Relaxed structures from a DFT study of C on B's site next to C on N's site in BN (P63/mmc); at the measured lattice

They can include metastable forms, forms that only their symmetry keeps from distorting, and reference structures, such as a clean host or a free molecule. Many lattices were held, and may come from another functional. Learned potentials proposed many of the starting structures, and made any amorphous part.

A supercell with the defect (47 B, 2 C and 47 N atoms, charge +1, net moment 1 μB), relaxed in HSE06:
96
Lattice="7.512 0 6.661 -7.512 0 6.661 0 -8.6741 -6.661" pbc="T T T"
N -1.244 -7.959 -4.995
B 0.011 -7.231 -4.995
B -3.763 -7.947 -1.665
B -1.259 -7.947 -1.665
B 1.245 -7.947 -1.666
B 3.749 -7.947 -1.669
N -2.51 -7.223 -1.659
N -0.006 -7.223 -1.662
N 2.498 -7.223 -1.667
B -2.511 -5.778 -1.669
B -0.006 -5.778 -1.667
B 2.497 -5.778 -1.665
N -1.258 -5.055 -1.661
N 1.246 -5.055 -1.662
B 1.246 -3.609 -1.664
N -0.006 -2.887 -1.659
N -6.246 -7.952 1.665
N -1.253 -7.976 1.666
N 1.251 -7.958 1.666
N 3.757 -7.95 1.666
N -3.729 -7.927 1.665
B -0.01 -7.28 1.666
B -4.996 -7.225 1.666
B -2.474 -7.232 1.665
B 2.507 -7.225 1.666
B 5.016 -7.23 1.666
N -4.989 -5.779 1.666
N 2.517 -5.772 1.665
N 5.021 -5.786 1.666
N -2.461 -5.729 1.666
C -0.052 -5.742 1.665
B -6.251 -5.061 1.666
B 3.777 -5.057 1.666
B -3.764 -5.035 1.666
C -1.292 -5.025 1.665
B 1.303 -5.01 1.665
N -1.269 -3.662 1.665
N -3.759 -3.608 1.666
N 1.283 -3.585 1.665
N 3.77 -3.612 1.666
B -2.526 -2.885 1.666
B 0.028 -2.897 1.665
B 2.539 -2.865 1.665
N -2.498 -1.454 1.666
N 0.002 -1.463 1.665
N 2.524 -1.427 1.665
B -1.245 -0.726 1.665
B 1.266 -0.723 1.665
B -1.259 -7.947 4.993
B 1.245 -7.947 4.994
N -2.51 -7.223 4.987
N -0.006 -7.223 4.99
N 2.498 -7.223 4.995
B -2.511 -5.778 4.997
B -0.007 -5.778 4.994
B 2.497 -5.778 4.993
N -3.762 -5.055 4.992
N -1.258 -5.055 4.989
N 1.246 -5.055 4.99
N 3.75 -5.055 4.997
B -3.764 -3.609 4.996
B -1.259 -3.609 4.997
B 1.246 -3.609 4.992
B 3.749 -3.609 4.992
B 6.253 -3.609 4.993
N -5.014 -2.886 4.996
N -2.51 -2.886 4.991
N -0.006 -2.887 4.988
N 2.498 -2.887 4.993
N 5.002 -2.886 4.998
B -5.015 -1.441 4.997
B -2.511 -1.44 4.996
B -0.007 -1.44 4.992
B 2.497 -1.441 4.992
B 5.001 -1.44 4.994
N -3.762 -0.718 4.996
N -1.258 -0.718 4.994
N 1.246 -0.718 4.992
N 3.75 -0.718 4.993
N 6.254 -0.718 4.995
N 0.014 -5.787 8.327
B -1.239 -5.064 8.327
N -1.242 -3.619 8.327
N 1.258 -3.617 8.328
B -2.49 -2.897 8.327
B 0.006 -2.898 8.328
B 2.494 -2.884 8.328
N -2.498 -1.452 8.327
N 0.007 -1.453 8.327
N 2.508 -1.447 8.328
B -3.734 -0.711 8.327
B -1.249 -0.749 8.327
B 1.256 -0.731 8.327
B 3.758 -0.722 8.328
B -0.007 -1.44 11.657
N 1.246 -0.718 11.658

A supercell with the defect (47 B, 2 C and 47 N atoms, charge +1, net moment 1 μB), relaxed in PBEsol:
96
Lattice="7.512 0 6.661 -7.512 0 6.661 0 -8.6741 -6.661" pbc="T T T"
N -1.228 -7.963 -4.997
B 0.028 -7.236 -4.998
B -3.781 -7.941 -1.658
B -1.275 -7.942 -1.661
B 1.228 -7.94 -1.668
B 3.732 -7.941 -1.672
N -2.527 -7.218 -1.655
N -0.023 -7.218 -1.662
N 2.481 -7.218 -1.669
B -2.528 -5.771 -1.667
B -0.024 -5.772 -1.663
B 2.481 -5.772 -1.664
N -1.275 -5.049 -1.664
N 1.229 -5.049 -1.663
B 1.229 -3.604 -1.661
N -0.023 -2.881 -1.66
N -6.231 -7.958 1.663
N -1.238 -7.98 1.665
N 1.269 -7.963 1.665
N 3.774 -7.956 1.665
N -3.715 -7.934 1.664
B 0.006 -7.271 1.666
B -4.98 -7.231 1.664
B -2.459 -7.232 1.665
B 2.522 -7.23 1.665
B 5.033 -7.234 1.664
N -4.972 -5.785 1.665
N 2.533 -5.779 1.665
N 5.037 -5.791 1.663
N -2.446 -5.741 1.666
C -0.034 -5.749 1.666
B -6.232 -5.066 1.664
B 3.79 -5.064 1.663
B -3.74 -5.047 1.666
C -1.257 -5.042 1.665
B 1.305 -5.023 1.665
N -1.248 -3.664 1.665
N -3.739 -3.614 1.666
N 1.296 -3.591 1.664
N 3.785 -3.618 1.663
B -2.5 -2.895 1.665
B 0.038 -2.906 1.664
B 2.551 -2.873 1.663
N -2.48 -1.46 1.665
N 0.017 -1.467 1.664
N 2.539 -1.433 1.663
B -1.229 -0.731 1.664
B 1.28 -0.729 1.663
B -1.275 -7.942 4.992
B 1.228 -7.94 4.999
N -2.527 -7.217 4.986
N -0.023 -7.218 4.994
N 2.481 -7.218 5
B -2.528 -5.771 4.998
B -0.024 -5.772 4.994
B 2.481 -5.772 4.995
N -3.779 -5.049 4.996
N -1.275 -5.049 4.995
N 1.229 -5.049 4.994
N 3.733 -5.049 4.996
B -3.78 -3.604 5.004
B -1.276 -3.604 5.002
B 1.229 -3.604 4.992
B 3.732 -3.604 4.988
B 6.236 -3.604 4.99
N -5.031 -2.881 5.003
N -2.527 -2.881 5
N -0.023 -2.881 4.992
N 2.481 -2.881 4.989
N 4.985 -2.881 4.991
B -5.031 -1.436 5.005
B -2.527 -1.435 5.003
B -0.024 -1.435 4.994
B 2.481 -1.436 4.987
B 4.985 -1.435 4.989
N -3.779 -0.712 5.005
N -1.275 -0.712 4.999
N 1.229 -0.712 4.988
N 3.733 -0.712 4.986
N 6.237 -0.712 4.993
N 0.03 -5.792 8.324
B -1.223 -5.068 8.324
N -1.226 -3.624 8.325
N 1.276 -3.623 8.326
B -2.475 -2.901 8.324
B 0.023 -2.903 8.325
B 2.515 -2.89 8.326
N -2.482 -1.457 8.324
N 0.024 -1.457 8.325
N 2.527 -1.452 8.326
B -3.719 -0.715 8.324
B -1.233 -0.75 8.325
B 1.274 -0.733 8.326
B 3.777 -0.729 8.326
B -0.025 -1.435 11.659
N 1.229 -0.712 11.665

A supercell with the defect (47 B, 2 C and 47 N atoms, charge +1, net moment 1 μB), relaxed in RPBE:
96
Lattice="7.512 0 6.661 -7.512 0 6.661 0 -8.6741 -6.661" pbc="T T T"
N -1.238 -7.96 -4.996
B 0.017 -7.234 -4.995
B -3.77 -7.944 -1.661
B -1.264 -7.944 -1.662
B 1.239 -7.943 -1.668
B 3.742 -7.944 -1.672
N -2.516 -7.22 -1.656
N -0.012 -7.221 -1.663
N 2.492 -7.22 -1.669
B -2.517 -5.774 -1.668
B -0.013 -5.775 -1.664
B 2.491 -5.775 -1.665
N -1.264 -5.052 -1.665
N 1.24 -5.052 -1.664
B 1.24 -3.606 -1.663
N -0.012 -2.884 -1.661
N -6.242 -7.955 1.665
N -1.248 -7.977 1.665
N 1.258 -7.96 1.665
N 3.763 -7.953 1.666
N -3.726 -7.931 1.665
B -0.004 -7.269 1.665
B -4.991 -7.228 1.665
B -2.47 -7.231 1.665
B 2.512 -7.228 1.665
B 5.022 -7.232 1.666
N -4.983 -5.783 1.666
N 2.522 -5.776 1.664
N 5.026 -5.788 1.665
N -2.458 -5.739 1.666
C -0.043 -5.747 1.665
B -6.244 -5.064 1.666
B 3.78 -5.061 1.665
B -3.752 -5.044 1.667
C -1.268 -5.039 1.665
B 1.296 -5.021 1.664
N -1.259 -3.66 1.665
N -3.75 -3.612 1.667
N 1.285 -3.589 1.664
N 3.774 -3.615 1.664
B -2.513 -2.891 1.666
B 0.029 -2.902 1.664
B 2.541 -2.87 1.664
N -2.491 -1.457 1.666
N 0.007 -1.464 1.665
N 2.528 -1.431 1.664
B -1.24 -0.728 1.665
B 1.27 -0.727 1.665
B -1.264 -7.945 4.991
B 1.239 -7.943 4.996
N -2.516 -7.22 4.985
N -0.012 -7.221 4.991
N 2.492 -7.22 4.998
B -2.517 -5.774 4.997
B -0.013 -5.775 4.993
B 2.491 -5.775 4.995
N -3.768 -5.052 4.994
N -1.264 -5.052 4.994
N 1.24 -5.052 4.993
N 3.744 -5.052 4.996
B -3.77 -3.606 5.001
B -1.265 -3.607 5
B 1.24 -3.606 4.992
B 3.742 -3.606 4.99
B 6.247 -3.607 4.991
N -5.02 -2.883 5
N -2.516 -2.883 4.997
N -0.012 -2.884 4.99
N 2.492 -2.884 4.991
N 4.996 -2.883 4.994
B -5.021 -1.438 5.002
B -2.517 -1.437 5
B -0.014 -1.438 4.993
B 2.491 -1.439 4.989
B 4.995 -1.437 4.991
N -3.768 -0.714 5.002
N -1.264 -0.715 4.997
N 1.24 -0.715 4.989
N 3.744 -0.715 4.988
N 6.248 -0.715 4.993
N 0.019 -5.789 8.327
B -1.234 -5.066 8.326
N -1.237 -3.621 8.326
N 1.265 -3.62 8.327
B -2.486 -2.899 8.326
B 0.012 -2.9 8.327
B 2.503 -2.887 8.328
N -2.493 -1.454 8.326
N 0.014 -1.455 8.326
N 2.516 -1.45 8.327
B -3.73 -0.713 8.326
B -1.243 -0.748 8.326
B 1.264 -0.73 8.326
B 3.766 -0.727 8.327
B -0.014 -1.438 11.658
N 1.24 -0.715 11.662

A supercell with the defect (47 B, 2 C and 47 N atoms, charge +1, net moment 1 μB), relaxed in r2SCAN:
96
Lattice="7.512 0 6.661 -7.512 0 6.661 0 -8.6741 -6.661" pbc="T T T"
N -1.24 -7.955 -4.996
B 0.015 -7.228 -4.996
B -1.262 -7.95 -1.662
B -3.767 -7.95 -1.66
B 1.241 -7.95 -1.668
B 3.745 -7.95 -1.671
N -2.514 -7.226 -1.655
N -0.01 -7.227 -1.662
N 2.494 -7.226 -1.669
B -2.515 -5.781 -1.665
B -0.01 -5.781 -1.664
B 2.493 -5.781 -1.666
N -1.262 -5.058 -1.659
N 1.242 -5.058 -1.663
B 1.242 -3.612 -1.662
N -0.01 -2.89 -1.657
N -1.25 -7.973 1.665
N 1.255 -7.954 1.665
N -6.243 -7.949 1.665
N -3.727 -7.924 1.665
N 3.761 -7.947 1.665
B -0.007 -7.27 1.665
B -4.993 -7.222 1.665
B -2.471 -7.228 1.665
B 2.51 -7.222 1.665
B 5.02 -7.226 1.665
N -4.985 -5.776 1.665
N 2.52 -5.769 1.665
N 5.024 -5.783 1.665
N -2.458 -5.729 1.665
C -0.048 -5.739 1.665
B -6.247 -5.058 1.665
B 3.779 -5.055 1.665
B -3.758 -5.034 1.665
C -1.279 -5.028 1.665
B 1.299 -5.011 1.665
N -1.264 -3.658 1.665
N -3.754 -3.605 1.665
N 1.285 -3.582 1.665
N 3.773 -3.609 1.665
B -2.519 -2.883 1.665
B 0.03 -2.895 1.665
B 2.541 -2.863 1.665
N -2.494 -1.451 1.665
N 0.005 -1.459 1.665
N 2.527 -1.424 1.665
B -1.242 -0.722 1.665
B 1.269 -0.72 1.665
B -1.262 -7.95 4.992
B 1.241 -7.95 4.998
N -2.514 -7.226 4.985
N -0.01 -7.227 4.992
N 2.494 -7.226 4.999
B -2.515 -5.781 4.995
B -0.01 -5.781 4.994
B 2.493 -5.781 4.996
N -3.766 -5.058 4.992
N -1.262 -5.058 4.989
N 1.242 -5.058 4.993
N 3.746 -5.058 5
B -3.767 -3.612 4.998
B -1.263 -3.612 4.997
B 1.242 -3.612 4.992
B 3.745 -3.612 4.993
B 6.249 -3.612 4.994
N -5.018 -2.89 4.999
N -2.514 -2.889 4.993
N -0.01 -2.89 4.987
N 2.494 -2.89 4.992
N 4.998 -2.889 4.998
B -5.018 -1.444 5.001
B -2.515 -1.443 4.998
B -0.011 -1.443 4.992
B 2.494 -1.444 4.99
B 4.997 -1.443 4.993
N -3.766 -0.721 5.001
N -1.262 -0.721 4.996
N 1.242 -0.721 4.989
N 3.746 -0.721 4.99
N 6.25 -0.721 4.995
N 0.017 -5.784 8.326
B -1.235 -5.06 8.326
N -1.239 -3.616 8.326
N 1.262 -3.614 8.326
B -2.487 -2.893 8.326
B 0.01 -2.895 8.326
B 2.499 -2.881 8.326
N -2.495 -1.448 8.326
N 0.011 -1.45 8.326
N 2.513 -1.444 8.326
B -3.731 -0.708 8.326
B -1.245 -0.744 8.326
B 1.261 -0.726 8.326
B 3.762 -0.72 8.326
B -0.011 -1.443 11.66
N 1.242 -0.721 11.662
